Relaxed structures from a DFT study of the etch step (*Si)SiCl3 + Cl(g) → *Si• + SiCl4(g) (Cl• breaking the last Si-Si back bond) on Si(111), with one H on each top Si atom

They can include metastable forms and reference structures, such as a clean host or a free molecule. Learned potentials proposed many of the starting structures, and made any amorphous part.

A slab (Cl4H17Si55, net moment 1 μB), relaxed in r2SCAN+rVV10 with the first 27 atoms held:
76
Lattice="11.531 0 0 -5.7655 9.9861 0 0 0 27.5" pbc="T T F"
H 1.922 1.11 6
H 5.765 1.11 6
H 9.609 1.11 6
H 0 4.438 6
H 3.844 4.438 6
H 7.687 4.438 6
H -1.922 7.767 6
H 1.922 7.767 6
H 5.766 7.767 6
Si 1.922 1.11 7.496
Si 5.765 1.11 7.496
Si 9.609 1.11 7.496
Si 0 4.438 7.496
Si 3.844 4.438 7.496
Si 7.687 4.438 7.496
Si -1.922 7.767 7.496
Si 1.922 7.767 7.496
Si 5.766 7.767 7.496
Si 0 0 8.28
Si 3.844 0 8.28
Si 7.687 0 8.28
Si -1.922 3.329 8.28
Si 1.922 3.329 8.28
Si 5.766 3.329 8.28
Si -3.844 6.657 8.28
Si 0 6.657 8.28
Si 3.844 6.657 8.28
Si 3.844 0.006 10.623
Si 7.69 0.001 10.628
Si -1.922 3.326 10.633
Si 1.923 3.328 10.638
Si 5.766 3.329 10.635
Si 0 6.654 10.627
Si 3.848 6.662 10.631
Si 7.682 6.655 10.624
Si 5.763 9.984 10.626
Si 0.002 2.215 11.421
Si 3.846 2.221 11.431
Si 7.688 2.218 11.423
Si -1.925 5.549 11.407
Si 5.764 5.548 11.427
Si 1.927 5.551 11.418
Si -3.84 8.876 11.391
Si -0.001 8.875 11.391
Si 3.844 8.877 11.426
Si -3.835 8.872 13.728
Si -0.007 8.872 13.728
Si 0.004 2.2 13.783
Si 3.848 2.207 13.793
Si 7.687 2.218 13.776
Si -1.936 5.557 13.762
Si 1.927 5.565 13.783
Si 5.778 5.559 13.786
Si 3.845 8.878 13.781
Si -0.005 4.437 14.426
Si 1.926 1.084 14.535
Si 5.776 1.085 14.529
Si 9.605 1.109 14.547
Si 3.85 4.44 14.534
Si 7.693 4.433 14.545
Si -1.92 7.776 14.52
Si 1.906 7.789 14.532
Si 5.784 7.786 14.529
H 1.92 1.011 16.024
H 5.789 1.009 16.017
H 9.606 1.11 16.042
H 7.714 4.449 16.034
H -1.923 7.798 16.012
H 1.845 7.82 16.021
H 5.85 7.827 16.018
H -0.71 4.806 16.756
Si 3.778 4.45 16.871
Cl 2.021 3.624 17.53
Cl 3.876 6.343 17.642
Cl 5.315 3.384 17.698
Cl -1.35 5.092 17.857

A slab (Cl4H17Si55), relaxed in r2SCAN+rVV10 with the first 27 atoms held:
76
Lattice="11.531 0 0 -5.7655 9.9861 0 0 0 27.5" pbc="T T F"
H 1.922 1.11 6
H 5.765 1.11 6
H 9.609 1.11 6
H 0 4.438 6
H 3.844 4.438 6
H 7.687 4.438 6
H -1.922 7.767 6
H 1.922 7.767 6
H 5.766 7.767 6
Si 1.922 1.11 7.496
Si 5.765 1.11 7.496
Si 9.609 1.11 7.496
Si 0 4.438 7.496
Si 3.844 4.438 7.496
Si 7.687 4.438 7.496
Si -1.922 7.767 7.496
Si 1.922 7.767 7.496
Si 5.766 7.767 7.496
Si 0 0 8.28
Si 3.844 0 8.28
Si 7.687 0 8.28
Si -1.922 3.329 8.28
Si 1.922 3.329 8.28
Si 5.766 3.329 8.28
Si -3.844 6.657 8.28
Si 0 6.657 8.28
Si 3.844 6.657 8.28
Si -0.001 0.019 10.637
Si 3.838 0.005 10.63
Si 7.676 0.001 10.622
Si -1.922 3.33 10.636
Si 1.927 3.322 10.628
Si 5.762 3.322 10.636
Si -3.833 6.645 10.642
Si 0 6.653 10.628
Si 3.86 6.658 10.606
Si 7.688 2.217 11.421
Si 1.935 5.545 11.383
Si 5.757 5.544 11.419
Si -3.851 8.873 11.408
Si -0.011 8.873 11.406
Si 3.835 8.872 11.377
Si -0.001 2.245 11.458
Si 3.84 2.221 11.453
Si -1.904 5.537 11.455
Si 1.892 5.529 13.705
Si 3.817 8.846 13.704
Si -3.867 8.872 13.749
Si 0.009 2.243 13.826
Si 3.838 2.21 13.824
Si 7.694 2.216 13.769
Si 5.726 5.548 13.77
Si -1.94 5.553 13.819
Si -0.028 8.875 13.75
Si 5.781 1.098 14.539
Si 9.592 1.058 14.526
Si 7.639 4.44 14.522
Si 1.877 7.737 14.491
Si -1.951 7.781 14.547
Si 5.731 7.775 14.511
Si 1.904 1.088 14.561
Si 3.785 4.452 14.568
Si -0.314 4.31 14.978
H 0.646 5.071 15.813
H 9.553 0.9 16.004
H 1.873 1.023 16.049
H 5.831 1.052 16.028
H 7.591 4.44 16.003
H -1.95 7.815 16.041
H 1.907 7.766 15.981
H 5.719 7.837 16
Cl -1.324 3.566 16.719
Si 3.841 4.475 16.947
Cl 3.82 2.563 17.682
Cl 5.532 5.368 17.679
Cl 2.279 5.455 17.834

A slab (Cl4H17Si55, net moment 1 μB), relaxed in r2SCAN+rVV10 with the first 27 atoms held:
76
Lattice="11.531 0 0 -5.7655 9.9861 0 0 0 27.5" pbc="T T F"
H 1.922 1.11 6
H 5.765 1.11 6
H 9.609 1.11 6
H 0 4.438 6
H 3.844 4.438 6
H 7.687 4.438 6
H -1.922 7.767 6
H 1.922 7.767 6
H 5.766 7.767 6
Si 1.922 1.11 7.496
Si 5.765 1.11 7.496
Si 9.609 1.11 7.496
Si 0 4.438 7.496
Si 3.844 4.438 7.496
Si 7.687 4.438 7.496
Si -1.922 7.767 7.496
Si 1.922 7.767 7.496
Si 5.766 7.767 7.496
Si 0 0 8.28
Si 3.844 0 8.28
Si 7.687 0 8.28
Si -1.922 3.329 8.28
Si 1.922 3.329 8.28
Si 5.766 3.329 8.28
Si -3.844 6.657 8.28
Si 0 6.657 8.28
Si 3.844 6.657 8.28
Si 0 0.015 10.636
Si 3.837 0.003 10.631
Si 7.677 0 10.623
Si 1.921 3.32 10.632
Si 5.758 3.323 10.635
Si 9.605 3.326 10.636
Si -3.836 6.645 10.643
Si -0.005 6.654 10.628
Si 3.859 6.662 10.605
Si 3.839 2.218 11.447
Si 7.682 2.215 11.417
Si 1.936 5.549 11.363
Si 5.756 5.543 11.419
Si -3.848 8.871 11.407
Si -0.009 8.872 11.406
Si 3.839 8.875 11.381
Si -0.006 2.238 11.453
Si -1.906 5.533 11.452
Si 1.97 5.584 13.681
Si 3.82 8.854 13.712
Si -0.017 2.198 13.82
Si 3.828 2.202 13.817
Si 7.682 2.212 13.764
Si -1.946 5.544 13.818
Si 5.728 5.548 13.773
Si -3.859 8.863 13.751
Si -0.025 8.87 13.751
Si 5.772 1.092 14.535
Si 9.581 1.052 14.521
Si 7.636 4.433 14.523
Si -1.94 7.771 14.55
Si 1.899 7.765 14.497
Si 5.738 7.775 14.512
Si 1.901 1.077 14.561
Si 3.806 4.437 14.565
Si -0.378 4.221 14.97
H 0.805 4.927 15.532
H 9.553 0.944 16.006
H 1.873 1.021 16.05
H 5.825 1.049 16.024
H 7.591 4.43 16.006
H -1.939 7.805 16.044
H 1.922 7.77 15.988
H 5.73 7.837 16.002
Cl -1.275 3.679 16.798
Si 3.817 4.463 16.94
Cl 3.848 2.556 17.686
Cl 5.463 5.416 17.697
Cl 2.194 5.388 17.778

A slab (Cl4H17Si55, net moment 1 μB), relaxed in r2SCAN+rVV10 with the first 27 atoms held:
76
Lattice="11.531 0 0 -5.7655 9.9861 0 0 0 27.5" pbc="T T F"
H 1.922 1.11 6
H 5.765 1.11 6
H 9.609 1.11 6
H 0 4.438 6
H 3.844 4.438 6
H 7.687 4.438 6
H -1.922 7.767 6
H 1.922 7.767 6
H 5.766 7.767 6
Si 1.922 1.11 7.496
Si 5.765 1.11 7.496
Si 9.609 1.11 7.496
Si 0 4.438 7.496
Si 3.844 4.438 7.496
Si 7.687 4.438 7.496
Si -1.922 7.767 7.496
Si 1.922 7.767 7.496
Si 5.766 7.767 7.496
Si 0 0 8.28
Si 3.844 0 8.28
Si 7.687 0 8.28
Si -1.922 3.329 8.28
Si 1.922 3.329 8.28
Si 5.766 3.329 8.28
Si -3.844 6.657 8.28
Si 0 6.657 8.28
Si 3.844 6.657 8.28
Si -0.001 0.001 10.628
Si 3.846 0.006 10.622
Si 7.693 0.001 10.628
Si -1.919 3.323 10.628
Si 1.925 3.328 10.635
Si 5.767 3.328 10.635
Si 0.008 6.653 10.623
Si 3.846 6.655 10.636
Si 7.684 6.654 10.623
Si 0.002 2.22 11.429
Si 3.845 2.221 11.436
Si 7.688 2.219 11.428
Si -1.922 5.55 11.393
Si 1.925 5.547 11.438
Si 5.764 5.547 11.437
Si -3.841 8.876 11.393
Si -0.001 8.875 11.393
Si 3.845 8.875 11.429
Si -1.919 5.553 13.729
Si -3.835 8.872 13.729
Si -0.002 8.872 13.73
Si 0.004 2.218 13.783
Si 3.848 2.208 13.797
Si 7.691 2.217 13.782
Si 1.918 5.551 13.8
Si 5.778 5.551 13.798
Si 3.847 8.875 13.784
Si 1.92 1.086 14.532
Si 5.774 1.086 14.533
Si 9.612 1.109 14.545
Si -0.021 4.445 14.532
Si 7.712 4.443 14.534
Si -1.92 7.766 14.506
Si 1.907 7.783 14.534
Si 5.785 7.782 14.534
Si 3.847 4.436 14.559
H 1.914 1.009 16.021
H 5.782 1.008 16.021
H 9.612 1.109 16.039
H -0.099 4.479 16.019
H 7.783 4.475 16.022
H -1.92 7.766 15.999
H 1.839 7.833 16.021
H 5.854 7.831 16.021
Si 3.854 4.442 16.903
Cl 2.178 3.488 17.593
Cl 5.492 3.475 17.632
Cl 3.849 6.349 17.621
Cl 3.068 3.91 20.475

A slab (Cl4H17Si55, net moment 1 μB), relaxed in r2SCAN+rVV10 with the first 27 atoms held:
76
Lattice="11.531 0 0 -5.7655 9.9861 0 0 0 27.5" pbc="T T F"
H 1.922 1.11 6
H 5.765 1.11 6
H 9.609 1.11 6
H 0 4.438 6
H 3.844 4.438 6
H 7.687 4.438 6
H -1.922 7.767 6
H 1.922 7.767 6
H 5.766 7.767 6
Si 1.922 1.11 7.496
Si 5.765 1.11 7.496
Si 9.609 1.11 7.496
Si 0 4.438 7.496
Si 3.844 4.438 7.496
Si 7.687 4.438 7.496
Si -1.922 7.767 7.496
Si 1.922 7.767 7.496
Si 5.766 7.767 7.496
Si 0 0 8.28
Si 3.844 0 8.28
Si 7.687 0 8.28
Si -1.922 3.329 8.28
Si 1.922 3.329 8.28
Si 5.766 3.329 8.28
Si -3.844 6.657 8.28
Si 0 6.657 8.28
Si 3.844 6.657 8.28
Si -0.001 0.001 10.628
Si 3.846 0.006 10.623
Si 7.694 0.001 10.628
Si -1.919 3.323 10.628
Si 1.926 3.328 10.635
Si 5.767 3.328 10.635
Si 0.009 6.653 10.623
Si 3.847 6.655 10.636
Si 7.684 6.653 10.623
Si 0.002 2.219 11.428
Si 3.845 2.221 11.437
Si 7.687 2.219 11.429
Si -1.921 5.55 11.393
Si 1.925 5.547 11.438
Si 5.765 5.546 11.438
Si -3.841 8.875 11.393
Si -0.001 8.875 11.394
Si 3.844 8.875 11.43
Si -1.918 5.552 13.728
Si -3.835 8.871 13.729
Si -0.002 8.872 13.73
Si 0.004 2.218 13.782
Si 3.848 2.209 13.798
Si 7.691 2.218 13.784
Si 5.776 5.55 13.8
Si 1.919 5.551 13.799
Si 3.848 8.874 13.784
Si 1.919 1.085 14.531
Si 5.774 1.086 14.535
Si 9.612 1.109 14.545
Si -0.02 4.444 14.532
Si 7.713 4.444 14.534
Si -1.919 7.766 14.505
Si 1.907 7.783 14.534
Si 5.785 7.782 14.534
Si 3.845 4.436 14.563
H 1.909 1.005 16.018
H 5.781 1.006 16.022
H 9.613 1.109 16.039
H -0.096 4.477 16.019
H 7.791 4.478 16.021
H -1.92 7.765 15.999
H 1.839 7.831 16.022
H 5.854 7.832 16.021
Si 3.859 4.448 16.908
Cl 2.199 3.489 17.622
Cl 5.512 3.492 17.618
Cl 3.852 6.36 17.61
Cl 3.183 4.089 20.504

A slab (H17Si54, net moment 1 μB), relaxed in r2SCAN+rVV10 with the first 27 atoms held:
71
Lattice="11.531 0 0 -5.7655 9.9861 0 0 0 27.5" pbc="T T F"
H 1.922 1.11 6
H 5.765 1.11 6
H 9.609 1.11 6
H 0 4.438 6
H 3.844 4.438 6
H 7.687 4.438 6
H -1.922 7.767 6
H 1.922 7.767 6
H 5.766 7.767 6
Si 1.922 1.11 7.496
Si 5.765 1.11 7.496
Si 9.609 1.11 7.496
Si 0 4.438 7.496
Si 3.844 4.438 7.496
Si 7.687 4.438 7.496
Si -1.922 7.767 7.496
Si 1.922 7.767 7.496
Si 5.766 7.767 7.496
Si 0 0 8.28
Si 3.844 0 8.28
Si 7.687 0 8.28
Si -1.922 3.329 8.28
Si 1.922 3.329 8.28
Si 5.766 3.329 8.28
Si -3.844 6.657 8.28
Si 0 6.657 8.28
Si 3.844 6.657 8.28
Si 0 0 10.629
Si 7.688 0 10.629
Si -1.921 3.328 10.629
Si 1.922 3.329 10.632
Si 5.766 3.329 10.632
Si -3.841 6.659 10.627
Si -0.003 6.659 10.627
Si 3.844 6.657 10.632
Si -1.922 9.983 10.627
Si 0.001 2.219 11.416
Si 3.845 2.215 11.415
Si 7.688 2.219 11.416
Si -1.921 5.547 11.415
Si 1.919 5.549 11.414
Si 5.769 5.549 11.415
Si -3.843 8.876 11.415
Si 0.001 8.876 11.415
Si 3.845 8.876 11.416
Si 0.001 2.218 13.768
Si 3.845 2.21 13.774
Si 7.689 2.218 13.767
Si -1.921 5.548 13.765
Si 1.915 5.552 13.773
Si 5.774 5.551 13.773
Si -3.842 8.876 13.765
Si 0 8.876 13.765
Si 3.845 8.876 13.768
Si 3.845 4.438 14.447
Si 1.92 1.106 14.533
Si 5.771 1.106 14.532
Si 9.611 1.109 14.53
Si -0.003 4.435 14.532
Si 7.693 4.435 14.532
Si -1.92 7.766 14.528
Si 1.923 7.771 14.532
Si 5.767 7.771 14.533
H 1.919 1.102 16.028
H 5.772 1.102 16.028
H 9.611 1.109 16.026
H -0.006 4.436 16.028
H 7.697 4.436 16.028
H -1.92 7.766 16.024
H 1.92 7.774 16.028
H 5.77 7.773 16.028
